Relaxed structures from a DFT study of a free-standing (011) film of 8 cation layers cut from monoclinic (P21/c) HfO2; 1×2 cell, bare

They can include metastable forms, forms that only their symmetry keeps from distorting, and reference structures, such as a clean host or a free molecule. Many lattices were held, and may come from another functional. Learned potentials proposed many of the starting structures, and made any amorphous part.

A film (32 Hf and 64 O atoms), relaxed in r2SCAN+rVV10:
96
Lattice="5.0868 0 0 1.6971 14.6552 0 0 0 27.4" pbc="T T F"
O 3.388 0.08 7.021
O 4.237 7.408 7.021
O 0.767 2.764 7.168
O 1.615 10.092 7.168
O 1.598 6.267 7.32
O 2.447 13.595 7.32
Hf 1.731 0.861 7.648
Hf 2.09 4.28 7.578
Hf 2.579 8.188 7.648
Hf 2.938 11.607 7.578
O 3.993 4.76 8.041
O 4.841 12.088 8.041
O 2.913 2.473 8.297
O 3.762 9.801 8.297
Hf 5.002 6.484 8.629
Hf 5.851 13.812 8.629
O 0.136 0.999 9.106
Hf 4.653 3.009 9.104
O 0.985 8.327 9.106
Hf 5.502 10.337 9.104
O 1.117 4.55 9.26
O 1.966 11.878 9.26
O 3.276 7.302 9.397
O 4.125 14.63 9.397
O 3.498 3.724 10.675
O 4.347 11.051 10.675
O 5.668 6.434 10.841
O 6.517 13.761 10.841
Hf 1.276 0.602 10.972
O 0.681 2.65 10.983
Hf 2.124 7.929 10.972
O 1.53 9.978 10.983
Hf 1.735 4.594 11.306
Hf 2.583 11.921 11.306
O 3.052 1.185 11.832
O 3.901 8.513 11.832
O 2.857 6.166 11.923
O 3.706 13.493 11.923
Hf 4.187 2.76 12.467
Hf 5.036 10.088 12.467
O 5.244 4.681 12.766
Hf 4.631 6.727 12.756
O 6.093 12.009 12.766
Hf 5.479 14.055 12.756
O 0.248 0.898 12.886
O 1.096 8.226 12.886
O 2.442 3.644 13.053
O 3.29 10.972 13.053
O 2.63 0.039 14.348
O 3.479 7.367 14.348
O 4.824 2.785 14.514
O 5.672 10.113 14.514
Hf 1.289 4.284 14.644
O 5.763 6.33 14.634
Hf 2.138 11.611 14.644
O 6.611 13.657 14.634
Hf 0.884 0.923 14.933
Hf 1.733 8.251 14.933
O 3.063 4.845 15.478
O 3.911 12.173 15.478
O 2.019 2.498 15.568
O 2.868 9.826 15.568
Hf 4.185 6.417 16.094
Hf 5.034 13.745 16.094
O 4.39 1.033 16.416
Hf 3.796 3.081 16.428
O 5.239 8.36 16.416
Hf 4.645 10.409 16.428
O 5.339 4.577 16.559
O 6.188 11.904 16.559
O 2.422 7.288 16.725
O 3.271 14.615 16.725
O 2.644 3.709 18.003
O 3.493 11.036 18.003
O 4.803 6.46 18.14
O 5.651 13.788 18.14
Hf 0.418 0.673 18.296
O 4.936 2.683 18.294
Hf 1.267 8.001 18.296
O 5.784 10.011 18.294
Hf 0.918 4.526 18.771
Hf 1.767 11.854 18.771
O 2.158 1.209 19.103
O 3.007 8.537 19.103
O 1.927 6.25 19.359
O 2.776 13.578 19.359
Hf 3.341 2.822 19.752
Hf 3.83 6.731 19.822
Hf 4.19 10.15 19.752
Hf 4.679 14.058 19.822
O 4.323 4.743 20.08
O 5.171 12.071 20.08
O 4.304 0.918 20.232
O 5.153 8.246 20.232
O 1.684 3.603 20.379
O 2.532 10.93 20.379
